Relaxed crystal structures

Mn2OsGa (F-43m), relaxed in OFR2:
{"group": "F-43m", "cell": {"a": 5.891}, "sites": [["Ga", "4a", 0, 0, 0], ["Mn", "4b", 0.5, 0.5, 0.5], ["Mn", "4c", 0.25, 0.25, 0.25], ["Os", "4d", 0.75, 0.75, 0.75]]}

Mn2IrGa (F-43m), relaxed in OFR2:
{"group": "F-43m", "cell": {"a": 5.884}, "sites": [["Ga", "4a", 0, 0, 0], ["Mn", "4b", 0.5, 0.5, 0.5], ["Mn", "4c", 0.25, 0.25, 0.25], ["Ir", "4d", 0.75, 0.75, 0.75]]}

Mn2TaGa (Fm-3m), relaxed in r2SCAN:
{"group": "Fm-3m", "cell": {"a": 6.152}, "sites": [["Ga", "4a", 0, 0, 0], ["Ta", "4b", 0.5, 0.5, 0.5], ["Mn", "8c", 0.25, 0.25, 0.25]]}

TaMn11Ga3Sn (Pm-3m), relaxed in r2SCAN:
{"group": "Pm-3m", "cell": {"a": 6.242}, "sites": [["Ta", "1a", 0, 0, 0], ["Sn", "1b", 0.5, 0.5, 0.5], ["Mn", "3c", 0, 0.5, 0.5], ["Ga", "3d", 0.5, 0, 0], ["Mn", "8g", 0.2444, 0.2444, 0.2444]]}
